Relaxed structures from a DFT study of the etch step (*O)2SiF2 + HBr(g) → (*O)SiBrF2 + *OH (HBr breaking the Si-O back bond) on α-quartz SiO2(0001) with 9.7 geminal silanols per nm²

They can include metastable forms, forms that only their symmetry keeps from distorting, and reference structures, such as a clean host or a free molecule. Many lattices were held, and may come from another functional. Learned potentials proposed many of the starting structures, and made any amorphous part.

A slab (1 Br, 2 F, 27 H, 82 O and 35 Si atoms), relaxed in r2SCAN+rVV10 with the first 56 atoms held:
147
Lattice="12.8783 0 0 -6.4392 11.153 0 0 0 25" pbc="T T F"
O 4.898 0.035 6
H 0.004 0.703 6.009
O 0.299 1.628 6
H 8.283 2.296 6.009
O 8.578 3.221 6
H 3.683 3.89 6.009
O 3.978 4.815 6
H -0.916 5.483 6.009
O -0.621 6.408 6
H 7.363 7.076 6.009
O 7.658 8.001 6
H 2.764 8.669 6.009
O 3.058 9.595 6
H -1.836 10.263 6.009
H 6.634 0.006 6.192
H 2.035 1.599 6.192
H 10.314 3.192 6.192
H 5.714 4.786 6.192
H 1.115 6.379 6.192
H -3.484 7.972 6.192
H 4.794 9.565 6.192
O 7.541 0.274 6.441
O 2.942 1.867 6.441
O -1.658 3.46 6.441
O 6.621 5.053 6.441
O 2.022 6.647 6.441
O -2.578 8.24 6.441
O 5.701 9.833 6.441
Si 4.106 0.968 7.098
Si -0.493 2.562 7.098
Si 7.786 4.155 7.098
Si 3.187 5.748 7.098
Si -1.413 7.341 7.098
Si 6.866 8.935 7.098
Si 2.267 10.528 7.098
O 9.677 0.513 7.697
O 5.077 2.107 7.697
O 0.478 3.7 7.697
O 8.757 5.293 7.697
O 4.157 6.887 7.697
O -0.442 8.48 7.697
O -5.042 10.073 7.697
O -0.869 1.538 8.291
O 7.41 3.131 8.291
O 2.81 4.724 8.291
O -1.789 6.317 8.291
O 6.49 7.911 8.291
O 1.891 9.504 8.291
O -2.709 11.097 8.291
Si 10.744 0.739 8.89
Si 6.144 2.333 8.89
Si 1.545 3.926 8.89
Si -3.054 5.519 8.89
Si 5.225 7.113 8.89
Si 0.625 8.706 8.89
Si -3.974 10.299 8.89
O 6.608 0.91 9.489
O 2.05 2.525 9.517
O 10.303 4.104 9.491
O 5.711 5.696 9.48
O 1.086 7.29 9.503
O -3.481 8.885 9.475
O 4.795 10.469 9.466
O 10.051 1.57 10.087
O 5.476 3.168 10.099
O 0.855 4.765 10.09
O 9.146 6.377 10.095
O 4.494 7.931 10.068
O -0.067 9.54 10.091
O -4.649 11.14 10.087
Si 1.749 1.47 10.709
Si 10.009 3.064 10.694
Si 5.437 4.666 10.693
Si 0.823 6.252 10.714
Si -3.746 7.876 10.71
Si 4.444 9.429 10.653
Si -0.126 11.031 10.696
O 2.965 9.697 11.239
O 0.271 1.691 11.319
O 8.549 3.288 11.342
O 4.852 0.087 11.36
O 3.976 4.857 11.354
O -0.608 6.454 11.437
O 7.709 8.176 11.415
O -1.743 3.277 11.834
O 6.571 4.926 11.815
O 1.978 6.479 11.827
O -2.585 8.109 11.81
O 5.512 9.599 11.837
O 7.416 0.113 11.857
O 2.843 1.663 11.897
Si 2.326 10.594 12.423
Si 4.176 0.999 12.506
Si -0.434 2.589 12.463
Si 7.875 4.238 12.468
Si 3.278 5.786 12.476
Si -1.331 7.407 12.531
Si 6.878 9.046 12.495
O 9.815 0.555 12.92
O 5.231 2.114 13.008
O 0.634 3.685 12.971
O 8.965 5.311 12.971
O 4.342 6.868 13
O -5.124 10.328 12.966
O -0.259 8.497 13.063
H -5.66 10.946 13.485
O -0.82 1.666 13.737
O 1.988 9.677 13.711
O 3.845 0.111 13.828
O 7.423 3.386 13.764
O 2.827 4.914 13.768
O -1.826 6.609 13.842
O 6.504 8.145 13.782
Si 10.757 0.815 14.223
Si 6.2 2.464 14.266
Si 1.541 4.071 14.252
Si -2.995 5.574 14.295
Si 5.283 7.219 14.28
Si 0.772 8.785 14.277
O -2.088 4.31 14.789
O 6.989 1.218 14.933
O 4.976 10.665 14.875
O 2.238 2.81 15.015
O 6.043 5.96 14.952
O 1.464 7.501 14.967
H 10.375 3.478 15.1
H 1.031 6.629 15.116
F -3.345 9.153 15.136
H 4.557 9.813 15.107
Si -3.308 10.72 15.134
H 6.601 0.369 15.215
H 8.938 1.614 15.248
H -0.355 4.786 15.171
O 0.608 4.973 15.245
H 5.631 5.105 15.182
O 9.902 1.759 15.253
H 4.353 3.147 15.346
O 5.304 3.338 15.324
H 8.003 6.19 15.337
H 3.394 7.828 15.303
O 4.341 8.057 15.326
F 1.667 0.131 15.369
O 0.024 9.733 15.388
H 1.676 2.163 15.456
O 8.959 6.119 15.492
H -0.452 9.325 16.117
Br 4.165 0.23 16.956

A slab (1 Br, 2 F, 27 H, 82 O and 35 Si atoms), relaxed in r2SCAN+rVV10 with the first 56 atoms held:
147
Lattice="12.8783 0 0 -6.4392 11.153 0 0 0 25" pbc="T T F"
O 4.898 0.035 6
H 0.004 0.703 6.009
O 0.299 1.628 6
H 8.283 2.296 6.009
O 8.578 3.221 6
H 3.683 3.89 6.009
O 3.978 4.815 6
H -0.916 5.483 6.009
O -0.621 6.408 6
H 7.363 7.076 6.009
O 7.658 8.001 6
H 2.764 8.669 6.009
O 3.058 9.595 6
H -1.836 10.263 6.009
H 6.634 0.006 6.192
H 2.035 1.599 6.192
H 10.314 3.192 6.192
H 5.714 4.786 6.192
H 1.115 6.379 6.192
H -3.484 7.972 6.192
H 4.794 9.565 6.192
O 7.541 0.274 6.441
O 2.942 1.867 6.441
O -1.658 3.46 6.441
O 6.621 5.053 6.441
O 2.022 6.647 6.441
O -2.578 8.24 6.441
O 5.701 9.833 6.441
Si 4.106 0.968 7.098
Si -0.493 2.562 7.098
Si 7.786 4.155 7.098
Si 3.187 5.748 7.098
Si -1.413 7.341 7.098
Si 6.866 8.935 7.098
Si 2.267 10.528 7.098
O 9.677 0.513 7.697
O 5.077 2.107 7.697
O 0.478 3.7 7.697
O 8.757 5.293 7.697
O 4.157 6.887 7.697
O -0.442 8.48 7.697
O -5.042 10.073 7.697
O -0.869 1.538 8.291
O 7.41 3.131 8.291
O 2.81 4.724 8.291
O -1.789 6.317 8.291
O 6.49 7.911 8.291
O 1.891 9.504 8.291
O -2.709 11.097 8.291
Si 10.744 0.739 8.89
Si 6.144 2.333 8.89
Si 1.545 3.926 8.89
Si -3.054 5.519 8.89
Si 5.225 7.113 8.89
Si 0.625 8.706 8.89
Si -3.974 10.299 8.89
O 4.819 10.468 9.445
O 6.595 0.907 9.499
O 2.053 2.527 9.523
O 10.301 4.107 9.5
O 5.709 5.694 9.473
O 1.087 7.286 9.49
O -3.486 8.886 9.481
O 10.056 1.568 10.09
O 5.482 3.167 10.102
O 0.861 4.766 10.094
O 9.139 6.384 10.094
O 4.502 7.932 10.071
O -0.073 9.53 10.092
O -4.651 11.14 10.087
Si 4.453 9.438 10.633
Si 1.749 1.47 10.711
Si 10.008 3.061 10.7
Si 5.443 4.667 10.689
Si 0.844 6.257 10.711
Si -3.733 7.88 10.721
Si -0.151 11.019 10.698
O 2.964 9.729 11.178
O 0.268 1.686 11.318
O 8.545 3.275 11.344
O 4.821 0.055 11.353
O 3.984 4.85 11.355
O -0.566 6.461 11.466
O 7.747 8.216 11.469
O -1.744 3.272 11.843
O 6.584 4.936 11.801
O 2.014 6.504 11.799
O -2.544 8.099 11.789
O 5.511 9.614 11.827
O 7.381 0.083 11.872
O 2.834 1.64 11.912
Si 2.319 10.581 12.388
Si 4.14 0.927 12.53
Si -0.441 2.572 12.471
Si 7.866 4.224 12.469
Si 3.292 5.793 12.469
Si 6.864 9.072 12.519
Si -1.316 7.399 12.554
O 9.772 0.572 12.891
O 0.635 3.645 13.004
O 8.966 5.28 12.985
O 4.366 6.865 12.989
O -5.203 10.407 13.016
O 5.208 2.002 13.076
O -0.297 8.512 13.145
H -5.811 11.096 13.326
O 2.054 9.605 13.646
O -0.836 1.603 13.713
O 7.381 3.369 13.745
O 2.817 4.93 13.753
O -1.822 6.572 13.839
O 6.476 8.18 13.803
O -2.672 11.152 13.816
Si 10.7 0.809 14.205
Si 6.186 2.438 14.297
Si 1.566 4.053 14.262
Si -2.98 5.533 14.302
Si 5.278 7.216 14.289
F -3.66 8.746 14.339
Si 0.825 8.783 14.285
O -2.061 4.274 14.784
O 6.06 5.961 14.943
O 1.505 7.467 14.931
Si -3.398 10.202 14.865
O 4.849 10.641 14.879
O 7.014 1.253 15.02
O 2.337 2.815 14.989
H 10.392 3.445 15.097
H 1.048 6.621 15.13
H 4.431 9.783 15.083
H 6.738 0.327 15.201
H 8.907 1.651 15.248
O 9.875 1.789 15.219
H -0.329 4.742 15.2
H 5.648 5.106 15.178
H 4.318 3.168 15.296
O 5.276 3.334 15.322
O 0.634 4.928 15.277
H 3.37 7.763 15.312
O 4.313 8.017 15.338
H 8.026 6.156 15.35
O 0.228 9.792 15.421
H 1.844 2.127 15.458
O 8.976 6.046 15.517
H -0.627 9.599 15.829
F -2.316 9.938 16.019
Br -5.038 10.996 16.08

A slab (1 Br, 2 F, 27 H, 82 O and 35 Si atoms), relaxed in r2SCAN+rVV10 with the first 56 atoms held:
147
Lattice="12.8783 0 0 -6.4392 11.153 0 0 0 25" pbc="T T F"
O 4.898 0.035 6
H 0.004 0.703 6.009
O 0.299 1.628 6
H 8.283 2.296 6.009
O 8.578 3.221 6
H 3.683 3.89 6.009
O 3.978 4.815 6
H -0.916 5.483 6.009
O -0.621 6.408 6
H 7.363 7.076 6.009
O 7.658 8.001 6
H 2.764 8.669 6.009
O 3.058 9.595 6
H -1.836 10.263 6.009
H 6.634 0.006 6.192
H 2.035 1.599 6.192
H 10.314 3.192 6.192
H 5.714 4.786 6.192
H 1.115 6.379 6.192
H -3.484 7.972 6.192
H 4.794 9.565 6.192
O 7.541 0.274 6.441
O 2.942 1.867 6.441
O -1.658 3.46 6.441
O 6.621 5.053 6.441
O 2.022 6.647 6.441
O -2.578 8.24 6.441
O 5.701 9.833 6.441
Si 4.106 0.968 7.098
Si -0.493 2.562 7.098
Si 7.786 4.155 7.098
Si 3.187 5.748 7.098
Si -1.413 7.341 7.098
Si 6.866 8.935 7.098
Si 2.267 10.528 7.098
O 9.677 0.513 7.697
O 5.077 2.107 7.697
O 0.478 3.7 7.697
O 8.757 5.293 7.697
O 4.157 6.887 7.697
O -0.442 8.48 7.697
O -5.042 10.073 7.697
O -0.869 1.538 8.291
O 7.41 3.131 8.291
O 2.81 4.724 8.291
O -1.789 6.317 8.291
O 6.49 7.911 8.291
O 1.891 9.504 8.291
O -2.709 11.097 8.291
Si 10.744 0.739 8.89
Si 6.144 2.333 8.89
Si 1.545 3.926 8.89
Si -3.054 5.519 8.89
Si 5.225 7.113 8.89
Si 0.625 8.706 8.89
Si -3.974 10.299 8.89
O 6.605 0.908 9.489
O 2.045 2.527 9.527
O 10.304 4.105 9.494
O 5.711 5.696 9.477
O 1.094 7.29 9.495
O -3.48 8.888 9.483
O 4.8 10.468 9.461
O 10.054 1.571 10.088
O 5.479 3.166 10.102
O 0.853 4.771 10.088
O 9.147 6.378 10.096
O 4.491 7.929 10.067
O -0.071 9.536 10.092
O -4.654 11.142 10.082
Si 4.438 9.429 10.645
Si 1.741 1.467 10.714
Si 10.011 3.064 10.696
Si 5.438 4.666 10.69
Si 0.828 6.259 10.71
Si -3.753 7.876 10.714
Si -0.137 11.028 10.694
O 2.953 9.704 11.214
O 0.262 1.683 11.324
O 8.549 3.285 11.342
O 3.977 4.856 11.35
O 4.839 0.082 11.35
O -0.597 6.485 11.435
O 7.691 8.167 11.403
O -1.743 3.277 11.84
O 6.572 4.927 11.812
O 1.985 6.486 11.821
O -2.6 8.106 11.826
O 5.494 9.595 11.841
O 7.398 0.107 11.861
O 2.835 1.655 11.903
Si 2.317 10.59 12.407
Si 4.156 0.969 12.512
Si -0.441 2.577 12.472
Si 7.871 4.231 12.468
Si 3.281 5.787 12.472
Si -1.333 7.418 12.539
Si 6.869 9.048 12.485
O 9.8 0.557 12.903
O -5.109 10.319 12.925
O 5.209 2.07 13.048
O 0.637 3.663 12.985
O 8.961 5.298 12.981
O 4.35 6.864 12.995
O -0.285 8.52 13.1
H -5.579 10.928 13.511
O -0.841 1.658 13.744
O 2.005 9.658 13.69
O 3.796 0.042 13.8
O 7.404 3.376 13.755
O 2.825 4.914 13.759
O -1.811 6.588 13.834
O 6.5 8.16 13.784
Si 10.72 0.824 14.218
Si 6.193 2.455 14.282
Si 1.554 4.056 14.255
Si -2.996 5.58 14.299
Si 5.285 7.222 14.277
Si 0.792 8.781 14.281
O -2.107 4.316 14.823
O 6.051 5.964 14.948
O 1.481 7.472 14.931
O 4.899 10.674 14.912
O 7.009 1.228 14.956
O 2.286 2.806 15.007
H 10.347 3.478 15.108
H 1.038 6.61 15.1
H 4.488 9.807 15.095
H 8.9 1.633 15.235
O 9.864 1.788 15.225
H -0.345 4.762 15.185
H 5.639 5.11 15.181
H 6.638 0.388 15.281
H 4.344 3.16 15.336
O 5.299 3.335 15.335
O 0.62 4.942 15.262
H 7.998 6.203 15.325
H 3.39 7.804 15.3
O 4.333 8.049 15.322
F -2.644 9.117 15.344
Si -2.948 10.66 15.256
O 0.124 9.729 15.444
H 1.753 2.184 15.519
O 8.958 6.185 15.47
H -0.431 9.297 16.1
Br -4.957 10.944 16.073
F 4.456 0.237 16.278

A slab (1 Br, 2 F, 27 H, 82 O and 35 Si atoms), relaxed in r2SCAN+rVV10 with the first 56 atoms held:
147
Lattice="12.8783 0 0 -6.4392 11.153 0 0 0 25" pbc="T T F"
O 4.898 0.035 6
H 0.004 0.703 6.009
O 0.299 1.628 6
H 8.283 2.296 6.009
O 8.578 3.222 6
H 3.683 3.89 6.009
O 3.978 4.815 6
H -0.916 5.483 6.009
O -0.621 6.408 6
H 7.363 7.076 6.009
O 7.658 8.001 6
H 2.764 8.669 6.009
O 3.058 9.595 6
H -1.836 10.263 6.009
H 6.634 0.006 6.192
H 2.035 1.599 6.192
H 10.314 3.192 6.192
H 5.714 4.786 6.192
H 1.115 6.379 6.192
H -3.484 7.972 6.192
H 4.794 9.565 6.192
O 7.541 0.274 6.441
O 2.942 1.867 6.441
O -1.658 3.46 6.441
O 6.621 5.054 6.441
O 2.022 6.647 6.441
O -2.578 8.24 6.441
O 5.701 9.833 6.441
Si 4.106 0.968 7.098
Si -0.493 2.562 7.098
Si 7.786 4.155 7.098
Si 3.186 5.748 7.098
Si -1.413 7.342 7.098
Si 6.866 8.935 7.098
Si 2.267 10.528 7.098
O 9.677 0.514 7.697
O 5.077 2.107 7.697
O 0.478 3.7 7.697
O 8.757 5.293 7.697
O 4.157 6.887 7.697
O -0.442 8.48 7.697
O -5.042 10.073 7.697
O -0.869 1.538 8.291
O 7.41 3.131 8.291
O 2.81 4.724 8.291
O -1.789 6.317 8.291
O 6.49 7.911 8.291
O 1.891 9.504 8.291
O -2.709 11.097 8.291
Si 10.744 0.739 8.89
Si 6.144 2.333 8.89
Si 1.545 3.926 8.89
Si -3.054 5.519 8.89
Si 5.224 7.113 8.89
Si 0.625 8.706 8.89
Si -3.974 10.299 8.89
O 6.607 0.91 9.489
O 2.05 2.526 9.522
O 10.303 4.103 9.489
O 5.71 5.696 9.48
O 1.087 7.29 9.503
O -3.482 8.884 9.475
O 4.794 10.468 9.466
O 10.052 1.57 10.088
O 5.476 3.168 10.1
O 0.853 4.766 10.089
O 9.147 6.376 10.096
O 4.495 7.931 10.07
O -0.067 9.54 10.092
O -4.647 11.141 10.088
Si 1.75 1.47 10.713
Si 10.011 3.064 10.694
Si 5.438 4.666 10.693
Si 0.823 6.252 10.714
Si -3.748 7.876 10.71
Si 4.447 9.429 10.654
Si -0.124 11.031 10.697
O 2.968 9.694 11.245
O 0.273 1.689 11.325
O 8.552 3.289 11.345
O 4.856 0.086 11.366
O 3.978 4.858 11.356
O -0.608 6.456 11.435
O 7.706 8.172 11.413
O -1.74 3.28 11.831
O 6.574 4.927 11.814
O 1.978 6.478 11.828
O -2.587 8.111 11.81
O 5.517 9.602 11.836
O 7.421 0.116 11.854
O 2.847 1.661 11.901
Si 2.328 10.595 12.424
Si 4.182 1.002 12.51
Si -0.432 2.593 12.463
Si 7.878 4.242 12.467
Si 3.279 5.787 12.477
Si -1.33 7.412 12.529
Si 6.881 9.046 12.495
O 9.82 0.556 12.92
O 5.236 2.122 13.004
O 0.637 3.692 12.967
O 8.968 5.317 12.969
O 4.341 6.871 13
O -5.109 10.32 12.964
O -0.255 8.502 13.054
H -5.623 10.921 13.523
O -0.823 1.682 13.744
O 1.983 9.683 13.715
O 3.861 0.12 13.839
O 7.426 3.394 13.767
O 2.828 4.917 13.771
O -1.822 6.614 13.841
O 6.501 8.15 13.784
Si 10.759 0.822 14.224
Si 6.202 2.472 14.264
Si 1.54 4.074 14.251
Si -2.996 5.586 14.295
Si 5.28 7.224 14.281
Si 0.764 8.792 14.276
O -2.094 4.321 14.798
O 6.991 1.224 14.931
O 4.985 10.673 14.875
O 2.233 2.809 15.012
O 6.04 5.966 14.955
O 1.454 7.513 14.981
H 10.366 3.489 15.103
H 1.025 6.638 15.121
H 4.562 9.824 15.107
H 6.595 0.379 15.215
H 8.932 1.612 15.242
H -0.355 4.79 15.172
O 0.609 4.977 15.244
H 5.628 5.111 15.183
F -3.277 9.162 15.173
Si -3.266 10.728 15.158
O 9.896 1.758 15.253
H 4.353 3.149 15.345
O 5.304 3.343 15.323
H 7.997 6.203 15.329
H 3.388 7.834 15.299
O 4.335 8.06 15.326
F 1.694 0.108 15.38
H 1.668 2.159 15.446
O -0.01 9.732 15.378
O 8.954 6.141 15.484
H -0.352 9.326 16.179
Br 4.185 0.287 16.972
